Relaxed structures: Rb2NaRhBr6

Films of Rb2NaRhBr6 were cut with (10-10) or (11-20) faces. Each has the bulk's composition, and bare surfaces. Indices refer to the conventional cell of the ordered crystal (P-3m1). The in-plane lattice was held at the bulk's, and all atoms relaxed.

Rb2NaRhBr6 (P-3m1), relaxed in HSE06:
{"group": "P-3m1", "cell": {"a": 7.513, "c": 7.116}, "sites": [["Br", "6i", 0.1562, 0.3123, 0.7045], ["Na", "1a", 0, 0, 0], ["Rb", "2d", "1/3", "2/3", 0.3283], ["Rh", "1b", 0, 0, 0.5]]}

The (10-10) surface of Rb2NaRhBr6 (P-3m1), 12.7 Å film, relaxed in HSE06:
20
Lattice="7.5132 0 0 0 7.1197 0 0 0 23.5573" pbc="T T F"
Br 3.757 2.079 6.463
Rb 0 2.258 6.748
Br 1.976 4.963 7.513
Br 5.537 4.963 7.513
Na 3.757 7.069 8.434
Rh 3.757 3.52 8.509
Br 2.013 2.056 9.557
Br 5.5 2.056 9.557
Br 3.757 4.986 10.536
Rb 0 4.781 10.687
Rb 3.757 2.339 12.87
Br 0 2.133 13.021
Br 1.744 5.063 14
Br 5.769 5.063 14
Rh 0 3.6 15.049
Na 0 0.051 15.123
Br 1.781 2.157 16.044
Br 5.732 2.157 16.044
Rb 3.757 4.861 16.809
Br 0 5.041 17.094

The (10-10) surface of Rb2NaRhBr6 (P-3m1), 12.7 Å film, relaxed in PBEsol:
20
Lattice="7.3144 0 0 0 7.0343 0 0 0 23.5573" pbc="T T F"
Br 3.657 2.056 6.556
Rb 0 2.211 6.854
Br 1.884 4.912 7.602
Br 5.43 4.912 7.602
Na 3.657 6.99 8.526
Rh 3.657 3.483 8.595
Br 1.925 2.035 9.645
Br 5.39 2.035 9.645
Br 3.657 4.936 10.613
Rb 0 4.752 10.707
Rb 3.657 2.283 12.85
Br 0 2.098 12.945
Br 1.733 4.999 13.912
Br 5.582 4.999 13.912
Na 0 0.044 15.032
Rh 0 3.552 14.963
Br 1.773 2.122 15.956
Br 5.541 2.122 15.956
Rb 3.657 4.823 16.703
Br 0 4.978 17.001

The (10-10) surface of Rb2NaRhBr6 (P-3m1), 12.7 Å film, relaxed in r2SCAN:
20
Lattice="7.4271 0 0 0 6.9711 0 0 0 23.5573" pbc="T T F"
Br 3.714 2.021 6.48
Rb 0 2.129 6.781
Br 1.913 4.901 7.537
Br 5.514 4.901 7.537
Rh 3.714 3.462 8.544
Na 3.714 6.935 8.483
Br 1.956 2.001 9.611
Br 5.471 2.001 9.611
Br 3.714 4.927 10.593
Rb 0 4.77 10.701
Rb 3.714 2.201 12.857
Br 0 2.044 12.964
Br 1.758 4.97 13.946
Br 5.669 4.97 13.946
Rh 0 3.509 15.013
Na 0 0.036 15.074
Br 1.8 2.07 16.021
Br 5.627 2.07 16.021
Rb 3.714 4.842 16.777
Br 0 4.95 17.077

The (11-20) surface of Rb2NaRhBr6 (P-3m1), 11.0 Å film, relaxed in HSE06:
30
Lattice="7.1197 0 0 0 13.0132 0 0 0 23.82" pbc="T T F"
Br 4.949 5.423 6.463
Br 2.17 7.59 6.463
Na 0 6.507 7.955
Br 2.074 4.484 8.25
Rh 3.56 6.507 8.213
Br 5.046 8.529 8.25
Rb 4.834 2.562 8.428
Rb 2.286 10.452 8.428
Br 5.049 5.515 9.99
Br 2.071 7.498 9.99
Br 2.101 0.975 10.122
Br 5.018 12.038 10.122
Na 0 0 11.91
Rh 3.56 0 11.91
Br 4.985 2.048 11.91
Rb 2.261 4.49 11.91
Rb 4.859 8.523 11.91
Br 2.135 10.965 11.91
Br 2.101 0.975 13.698
Br 5.018 12.038 13.698
Br 5.049 5.515 13.83
Br 2.071 7.498 13.83
Rb 4.834 2.562 15.392
Rb 2.286 10.452 15.392
Br 2.074 4.484 15.57
Rh 3.56 6.507 15.607
Br 5.046 8.529 15.57
Na 0 6.507 15.865
Br 4.949 5.423 17.357
Br 2.17 7.59 17.357

The (11-20) surface of Rb2NaRhBr6 (P-3m1), 11.0 Å film, relaxed in PBEsol:
30
Lattice="7.0343 0 0 0 12.6689 0 0 0 23.82" pbc="T T F"
Br 4.895 5.261 6.548
Br 2.14 7.408 6.548
Na 0 6.334 8.056
Br 2.052 4.316 8.332
Rh 3.517 6.334 8.298
Br 4.982 8.352 8.332
Rb 4.799 2.463 8.493
Rb 2.235 10.206 8.493
Br 2.075 0.971 10.128
Br 4.997 5.359 10.065
Br 2.037 7.31 10.065
Br 4.96 11.697 10.128
Na 0 0 11.91
Rh 3.517 0 11.91
Br 4.931 2.04 11.91
Rb 2.232 4.342 11.91
Rb 4.802 8.327 11.91
Br 2.103 10.629 11.91
Br 2.075 0.971 13.692
Br 4.96 11.697 13.692
Br 4.997 5.359 13.755
Br 2.037 7.31 13.755
Rb 4.799 2.463 15.327
Rb 2.235 10.206 15.327
Br 2.052 4.316 15.488
Rh 3.517 6.334 15.522
Br 4.982 8.352 15.488
Na 0 6.334 15.764
Br 4.895 5.261 17.272
Br 2.14 7.408 17.272

The (11-20) surface of Rb2NaRhBr6 (P-3m1), 11.0 Å film, relaxed in r2SCAN:
30
Lattice="6.9711 0 0 0 12.8641 0 0 0 23.82" pbc="T T F"
Br 4.879 5.352 6.464
Br 2.092 7.512 6.464
Na 0 6.432 8.027
Rh 3.486 6.432 8.23
Br 2.016 4.376 8.27
Br 4.956 8.488 8.27
Rb 4.835 2.506 8.442
Rb 2.136 10.358 8.442
Br 4.98 5.446 10.032
Br 1.991 7.419 10.032
Br 2.032 0.992 10.104
Br 4.939 11.872 10.104
Na 0 0 11.91
Rh 3.486 0 11.91
Br 4.914 2.065 11.91
Rb 2.156 4.408 11.91
Rb 4.815 8.456 11.91
Br 2.057 10.799 11.91
Br 2.032 0.992 13.716
Br 4.939 11.872 13.716
Br 4.98 5.446 13.788
Br 1.991 7.419 13.788
Rb 4.835 2.506 15.378
Rb 2.136 10.358 15.378
Br 2.016 4.376 15.55
Br 4.956 8.488 15.55
Rh 3.486 6.432 15.59
Na 0 6.432 15.793
Br 4.879 5.352 17.356
Br 2.092 7.512 17.356
